Relaxed structures from a DFT study of the reaction O-H* + SnCl4 → O-SnCl3* + HCl (first ligand exchange) on hydroxylated rutile SnO2(110), with 4.7 terminal OH and 4.7 bridging OH per nm²

They can include metastable forms and reference structures, such as a clean host or a free molecule. Learned potentials proposed many of the starting structures, and made any amorphous part.

A slab (Cl3H23O108Sn49), relaxed in r2SCAN+rVV10 with the first 90 atoms held:
183
Lattice="11.7086 0 0 4.0184 10.9974 0 0 0 32.5" pbc="T T F"
H 0.828 0.143 6.004
H 3.453 1.976 6.006
H 6.062 3.806 6
H 8.692 5.643 6.003
H 11.317 7.475 6.007
H 13.927 9.304 6.001
O 2.922 1.295 6.444
O 5.537 3.125 6.444
O 8.164 4.962 6.444
O 10.786 6.794 6.445
O 13.402 8.622 6.445
O 4.319 10.459 6.444
H 6.565 1.755 6.693
H 9.187 3.588 6.692
H 11.807 5.422 6.694
H 2.718 7.256 6.695
H 5.341 9.089 6.694
H 7.963 10.921 6.693
O 7.095 1.01 7.107
O 9.716 2.843 7.107
O 12.337 4.676 7.109
O 3.249 6.51 7.108
O 5.871 8.343 7.108
O 8.492 10.176 7.108
O 9.669 0.12 8.24
O 12.29 1.953 8.241
O 3.202 3.786 8.242
O 5.824 5.619 8.24
O 8.445 7.452 8.241
O 11.066 9.284 8.242
Sn 2.659 1.777 8.392
Sn 5.279 3.61 8.392
Sn 7.901 5.443 8.391
Sn 10.522 7.275 8.392
Sn 13.143 9.109 8.392
Sn 4.056 10.942 8.392
Sn 8.5 1.793 8.464
Sn 11.122 3.626 8.466
Sn 2.034 5.459 8.466
Sn 4.655 7.292 8.465
Sn 7.277 9.125 8.466
Sn 9.898 10.958 8.466
O 4.719 1.633 8.638
O 7.339 3.466 8.635
O 9.961 5.299 8.638
O 12.582 7.132 8.639
O 3.494 8.965 8.635
O 6.116 10.798 8.637
O 7.262 0.776 9.745
O 9.883 2.609 9.745
O 12.504 4.442 9.746
O 3.417 6.274 9.745
O 6.038 8.107 9.745
O 8.659 9.94 9.746
O 11.658 0.071 10.449
O 2.571 1.904 10.45
O 5.192 3.738 10.449
O 7.813 5.571 10.449
O 10.434 7.403 10.45
O 13.055 9.236 10.45
Sn 1.314 0.911 11.747
O 5.114 1.058 11.712
Sn 3.936 2.744 11.747
O 7.735 2.891 11.712
Sn 6.556 4.577 11.747
O 10.356 4.724 11.713
Sn 9.178 6.41 11.747
O 12.977 6.557 11.713
Sn 11.799 8.243 11.747
O 3.89 8.39 11.713
Sn 14.42 10.076 11.748
O 6.511 10.223 11.714
Sn 7.173 0.905 11.802
Sn 9.794 2.737 11.802
Sn 12.415 4.57 11.802
Sn 3.328 6.403 11.802
Sn 5.949 8.236 11.802
Sn 8.57 10.069 11.803
O 9.226 0.759 11.857
O 11.847 2.592 11.857
O 2.76 4.425 11.858
O 5.381 6.258 11.858
O 8.002 8.091 11.858
O 10.623 9.924 11.857
O 2.657 1.782 13.054
O 5.278 3.615 13.054
O 7.899 5.448 13.054
O 10.52 7.281 13.055
O 13.141 9.114 13.055
O 4.054 10.947 13.054
O 7.124 0.974 13.847
O 9.745 2.809 13.848
O 12.364 4.64 13.847
O 3.279 6.475 13.848
O 5.9 8.307 13.848
O 8.52 10.139 13.851
O 9.645 0.165 15.047
O 12.264 1.997 15.043
O 3.174 3.829 15.047
O 5.8 5.668 15.047
O 8.417 7.495 15.046
Sn 11.697 0.019 15.098
Sn 2.608 1.85 15.097
Sn 5.229 3.688 15.098
Sn 7.851 5.517 15.104
Sn 10.469 7.349 15.103
Sn 13.091 9.185 15.098
O 11.035 9.327 15.052
Sn 5.842 0.014 15.159
O 4.667 1.7 15.185
Sn 8.468 1.846 15.155
O 7.288 3.533 15.188
Sn 11.088 3.678 15.156
O 9.909 5.364 15.192
Sn 13.706 5.51 15.151
O 12.527 7.196 15.19
Sn 4.623 7.349 15.156
O 3.442 9.03 15.186
Sn 7.24 9.174 15.155
O 6.065 10.861 15.19
O 7.215 0.847 16.444
O 3.367 6.348 16.443
O 9.838 2.684 16.454
O 12.447 4.523 16.454
O 5.981 8.198 16.463
O 8.592 10.016 16.461
O 11.626 0.136 17.154
O 2.524 1.956 17.151
O 5.141 3.823 17.15
O 7.767 5.649 17.166
O 10.371 7.473 17.164
O 13.014 9.297 17.15
O 5.082 1.128 18.219
O 7.7 2.966 18.242
O 10.305 4.787 18.303
O 12.932 6.621 18.267
O 3.841 8.443 18.255
Sn 1.277 0.971 18.441
Sn 3.909 2.785 18.425
Sn 6.527 4.621 18.435
Sn 11.767 8.289 18.428
Sn 14.397 10.121 18.427
O 6.455 10.269 18.368
Sn 7.125 0.978 18.499
Sn 9.745 2.798 18.515
Sn 12.367 4.646 18.516
Sn 3.282 6.457 18.49
Sn 9.139 6.459 18.455
Sn 5.882 8.316 18.533
Sn 8.529 10.137 18.517
O 9.194 0.784 18.62
O 2.738 4.456 18.628
O 10.599 9.959 18.647
O 11.824 2.646 18.666
O 5.369 6.308 18.657
O 7.951 8.128 18.693
O 2.703 1.734 19.784
O 5.308 3.571 19.784
O 7.919 5.407 19.811
O 10.551 7.248 19.8
O 13.16 9.091 19.778
O 4.086 10.916 19.762
H 3.262 0.985 20.183
H 5.827 2.812 20.197
H 11.068 6.522 20.246
H 8.416 4.694 20.282
H 13.67 8.385 20.253
O 6.759 1.402 20.439
O 3.113 6.931 20.44
O 8.196 10.643 20.428
O 9.341 3.092 20.467
O 12.206 5.156 20.464
O 5.407 8.588 20.583
H 7.581 1.713 20.85
H 4.751 7.883 20.789
H 2.622 6.258 20.931
H 9.009 10.891 20.893
H 11.978 4.412 21.034
H 10.025 2.746 21.058
Sn 4.694 10.347 21.626
Cl 11.91 1.643 22.223
Cl 14.617 9.286 22.647
Cl 6.517 10.211 23.041

A slab (Cl3H23O108Sn49), relaxed in r2SCAN+rVV10 with the first 90 atoms held:
183
Lattice="11.7086 0 0 4.0184 10.9974 0 0 0 32.5" pbc="T T F"
H 0.828 0.143 6.003
H 3.453 1.976 6.006
H 6.062 3.806 6
H 8.692 5.643 6.003
H 11.317 7.475 6.007
H 13.927 9.304 6.001
O 2.922 1.295 6.444
O 5.537 3.125 6.444
O 8.164 4.962 6.444
O 10.786 6.794 6.445
O 13.402 8.622 6.445
O 4.319 10.459 6.444
H 6.565 1.755 6.693
H 9.187 3.588 6.692
H 11.807 5.422 6.694
H 2.718 7.256 6.695
H 5.341 9.089 6.694
H 7.963 10.921 6.693
O 7.095 1.01 7.107
O 9.716 2.843 7.107
O 12.337 4.676 7.109
O 3.249 6.51 7.108
O 5.871 8.343 7.108
O 8.492 10.176 7.108
O 9.669 0.12 8.24
O 12.29 1.953 8.241
O 3.202 3.786 8.242
O 5.824 5.618 8.24
O 8.445 7.452 8.241
O 11.066 9.284 8.242
Sn 2.659 1.777 8.392
Sn 5.279 3.61 8.392
Sn 7.901 5.443 8.391
Sn 10.522 7.275 8.392
Sn 13.143 9.109 8.392
Sn 4.056 10.942 8.392
Sn 8.5 1.793 8.464
Sn 11.122 3.626 8.466
Sn 2.034 5.459 8.466
Sn 4.655 7.292 8.465
Sn 7.277 9.125 8.466
Sn 9.898 10.958 8.466
O 4.719 1.633 8.638
O 7.339 3.466 8.635
O 9.961 5.299 8.638
O 12.582 7.132 8.638
O 3.494 8.965 8.635
O 6.116 10.798 8.637
O 7.262 0.776 9.745
O 9.883 2.609 9.745
O 12.504 4.442 9.746
O 3.417 6.274 9.746
O 6.038 8.107 9.745
O 8.659 9.94 9.746
O 11.658 0.071 10.449
O 5.192 3.738 10.449
O 7.813 5.57 10.449
O 2.571 1.904 10.45
O 10.434 7.403 10.45
O 13.056 9.236 10.45
Sn 1.314 0.911 11.747
O 5.114 1.058 11.712
Sn 3.936 2.744 11.747
O 7.735 2.891 11.712
Sn 6.556 4.577 11.747
O 10.356 4.724 11.713
Sn 9.178 6.41 11.747
O 12.977 6.557 11.713
Sn 11.799 8.243 11.747
O 3.89 8.39 11.713
Sn 14.42 10.076 11.748
O 6.511 10.223 11.714
Sn 7.173 0.904 11.802
Sn 9.794 2.737 11.802
Sn 12.415 4.57 11.802
Sn 3.328 6.403 11.802
Sn 5.949 8.236 11.802
Sn 8.57 10.069 11.802
O 9.226 0.759 11.857
O 11.847 2.592 11.857
O 2.76 4.425 11.858
O 5.381 6.258 11.858
O 8.002 8.091 11.858
O 10.623 9.924 11.857
O 2.657 1.782 13.054
O 5.278 3.615 13.054
O 7.899 5.448 13.054
O 10.52 7.28 13.054
O 13.141 9.114 13.054
O 4.054 10.947 13.054
O 7.125 0.972 13.849
O 9.748 2.805 13.849
O 12.363 4.638 13.848
O 3.277 6.475 13.843
O 5.902 8.308 13.846
O 8.523 10.138 13.849
O 12.265 2 15.05
O 3.174 3.829 15.042
O 5.798 5.664 15.043
O 8.419 7.496 15.05
Sn 11.696 0.02 15.099
O 9.643 0.161 15.056
Sn 2.609 1.85 15.099
Sn 5.229 3.684 15.098
Sn 7.852 5.517 15.1
Sn 13.707 5.507 15.144
Sn 4.623 7.345 15.144
Sn 10.472 7.349 15.102
Sn 13.092 9.182 15.104
O 11.04 9.326 15.052
Sn 5.844 0.011 15.16
O 4.667 1.697 15.185
Sn 8.467 1.846 15.157
O 7.288 3.531 15.185
Sn 11.088 3.68 15.162
O 9.911 5.364 15.183
O 12.532 7.196 15.193
O 3.442 9.029 15.189
Sn 7.244 9.178 15.156
O 6.064 10.862 15.184
O 3.36 6.351 16.436
O 5.977 8.189 16.449
O 7.212 0.847 16.451
O 9.832 2.69 16.453
O 12.451 4.538 16.462
O 8.6 10.014 16.456
O 5.141 3.807 17.148
O 11.621 0.137 17.154
O 2.523 1.972 17.154
O 7.775 5.635 17.154
O 10.399 7.456 17.163
O 13.008 9.291 17.17
O 5.065 1.111 18.256
O 7.687 2.945 18.254
O 10.316 4.788 18.276
O 3.817 8.438 18.278
O 6.452 10.275 18.282
Sn 1.286 0.962 18.44
Sn 3.911 2.783 18.432
Sn 6.533 4.612 18.429
Sn 9.145 6.454 18.444
O 12.964 6.634 18.354
Sn 11.761 8.287 18.449
Sn 14.39 10.132 18.426
Sn 7.127 0.965 18.511
Sn 9.745 2.813 18.515
Sn 12.373 4.64 18.526
Sn 3.301 6.457 18.478
Sn 5.894 8.298 18.506
Sn 8.514 10.137 18.522
O 9.209 0.81 18.629
O 2.741 4.463 18.643
O 5.369 6.288 18.609
O 10.585 9.955 18.64
O 11.825 2.633 18.656
O 7.972 8.127 18.666
O 2.689 1.744 19.792
O 5.312 3.566 19.776
O 7.924 5.41 19.791
O 10.554 7.238 19.805
O 13.092 9.205 19.777
O 4.078 10.913 19.791
H 3.217 1.006 20.223
H 5.84 2.832 20.211
H 8.45 4.67 20.223
H 11.083 6.497 20.227
H 4.599 10.173 20.21
O 5.553 8.685 20.438
O 6.875 1.451 20.452
O 9.479 3.3 20.457
O 12.136 5.12 20.472
O 3.284 6.752 20.513
O 8.281 10.651 20.462
H 13.438 8.817 20.605
H 6.34 0.78 20.901
H 8.957 2.625 20.915
H 11.631 4.438 20.937
H 2.72 6.104 20.963
H 7.824 9.974 20.982
Sn 4.753 7.688 21.921
Cl 5.198 5.492 22.546
Cl 14.492 8.784 22.648
Cl 6.202 8.723 23.47

A slab (Cl3H23O108Sn49), relaxed in r2SCAN+rVV10 with the first 90 atoms held:
183
Lattice="11.7086 0 0 4.0184 10.9974 0 0 0 32.5" pbc="T T F"
H 0.828 0.143 6.004
H 3.453 1.976 6.006
H 6.062 3.806 6
H 8.692 5.643 6.003
H 11.317 7.475 6.007
H 13.927 9.304 6.001
O 2.922 1.295 6.444
O 5.537 3.125 6.444
O 8.164 4.962 6.444
O 10.786 6.794 6.445
O 13.402 8.622 6.445
O 4.319 10.459 6.444
H 6.565 1.755 6.693
H 9.187 3.588 6.692
H 11.807 5.422 6.694
H 2.718 7.256 6.695
H 5.341 9.089 6.694
H 7.963 10.921 6.693
O 7.095 1.01 7.107
O 9.716 2.843 7.107
O 12.337 4.676 7.109
O 3.249 6.51 7.108
O 5.871 8.343 7.108
O 8.492 10.176 7.108
O 9.669 0.12 8.24
O 12.29 1.953 8.241
O 3.202 3.786 8.242
O 5.824 5.619 8.24
O 8.445 7.452 8.241
O 11.066 9.284 8.242
Sn 2.659 1.777 8.392
Sn 5.279 3.61 8.392
Sn 7.901 5.443 8.391
Sn 10.522 7.275 8.392
Sn 13.143 9.109 8.392
Sn 4.056 10.942 8.392
Sn 8.5 1.793 8.464
Sn 11.122 3.626 8.466
Sn 2.034 5.459 8.466
Sn 4.655 7.292 8.465
Sn 7.277 9.125 8.466
Sn 9.898 10.958 8.466
O 4.719 1.633 8.638
O 7.339 3.466 8.635
O 9.961 5.299 8.638
O 12.582 7.132 8.639
O 3.494 8.965 8.635
O 6.116 10.798 8.637
O 7.262 0.776 9.745
O 9.883 2.609 9.745
O 12.504 4.442 9.746
O 3.417 6.274 9.745
O 6.038 8.107 9.745
O 8.659 9.94 9.746
O 11.658 0.071 10.449
O 2.571 1.904 10.45
O 5.192 3.738 10.449
O 7.813 5.571 10.449
O 10.434 7.403 10.45
O 13.055 9.236 10.45
Sn 1.314 0.911 11.747
O 5.114 1.058 11.712
Sn 3.936 2.744 11.747
O 7.735 2.891 11.712
Sn 6.556 4.577 11.747
O 10.356 4.724 11.713
Sn 9.178 6.41 11.747
O 12.977 6.557 11.713
Sn 11.799 8.243 11.747
O 3.89 8.39 11.713
Sn 14.42 10.076 11.748
O 6.511 10.223 11.714
Sn 7.173 0.905 11.802
Sn 9.794 2.737 11.802
Sn 12.415 4.57 11.802
Sn 3.328 6.403 11.802
Sn 5.949 8.236 11.802
Sn 8.57 10.069 11.803
O 9.226 0.759 11.857
O 11.847 2.592 11.857
O 2.76 4.425 11.858
O 5.381 6.258 11.858
O 8.002 8.091 11.858
O 10.623 9.924 11.857
O 2.657 1.782 13.054
O 5.278 3.615 13.054
O 7.899 5.448 13.054
O 10.52 7.281 13.055
O 13.141 9.114 13.055
O 4.054 10.947 13.054
O 7.122 0.976 13.85
O 9.743 2.811 13.85
O 12.358 4.644 13.848
O 3.271 6.467 13.839
O 5.905 8.306 13.838
O 8.534 10.14 13.846
O 9.64 0.165 15.043
O 12.264 2.005 15.033
O 5.796 5.664 15.038
O 8.42 7.496 15.045
Sn 11.696 0.023 15.099
Sn 2.603 1.845 15.113
Sn 5.226 3.684 15.099
O 3.169 3.824 15.053
Sn 7.85 5.517 15.102
Sn 13.702 5.504 15.143
Sn 4.618 7.343 15.121
Sn 10.473 7.35 15.103
Sn 7.25 9.181 15.136
Sn 13.098 9.187 15.113
O 11.044 9.327 15.065
Sn 5.847 0.014 15.164
O 4.663 1.697 15.198
Sn 8.468 1.848 15.159
O 7.286 3.533 15.192
Sn 11.086 3.679 15.162
O 9.909 5.366 15.193
O 12.534 7.199 15.206
O 3.445 9.025 15.173
O 6.068 10.857 15.17
O 3.371 6.342 16.424
O 5.986 8.177 16.42
O 7.21 0.853 16.451
O 9.829 2.7 16.458
O 12.445 4.542 16.463
O 8.598 10.006 16.455
O 11.627 0.138 17.131
O 2.496 1.941 17.178
O 5.132 3.822 17.153
O 7.763 5.651 17.161
O 10.388 7.463 17.167
O 13.041 9.303 17.183
O 5.061 1.111 18.249
O 7.683 2.955 18.256
O 10.316 4.798 18.297
O 12.967 6.638 18.347
O 3.829 8.417 18.257
O 6.467 10.254 18.305
Sn 3.895 2.774 18.421
Sn 6.529 4.612 18.438
Sn 5.89 8.299 18.445
Sn 11.771 8.301 18.43
Sn 1.247 0.933 18.507
Sn 7.127 0.973 18.509
Sn 9.746 2.813 18.523
Sn 12.373 4.644 18.526
Sn 3.302 6.454 18.457
Sn 9.142 6.456 18.454
Sn 8.52 10.136 18.518
Sn 14.426 10.158 18.471
O 9.194 0.822 18.629
O 2.743 4.468 18.635
O 10.585 9.958 18.626
O 11.822 2.654 18.674
O 5.375 6.306 18.661
O 7.948 8.12 18.711
O 2.691 1.753 19.809
O 5.298 3.565 19.774
O 7.925 5.406 19.8
O 10.557 7.259 19.802
O 13.085 9.204 19.776
O 4.112 10.839 19.766
H 3.219 1.029 20.249
H 5.826 2.829 20.204
H 8.452 4.657 20.222
H 11.085 6.527 20.229
H 4.903 9.616 20.324
O 6.856 1.447 20.454
O 9.454 3.3 20.463
O 12.198 5.16 20.479
O 3.249 6.733 20.519
O 5.406 8.716 20.463
O 8.333 10.655 20.467
H 13.356 8.855 20.644
H 6.292 0.78 20.874
H 8.932 2.615 20.906
H 2.545 6.192 20.918
H 11.751 4.47 20.987
H 7.951 9.963 21.021
Sn 4.545 7.673 21.979
Cl 5.318 5.56 22.506
Cl 14.208 8.574 22.741
Cl 5.881 8.878 23.496
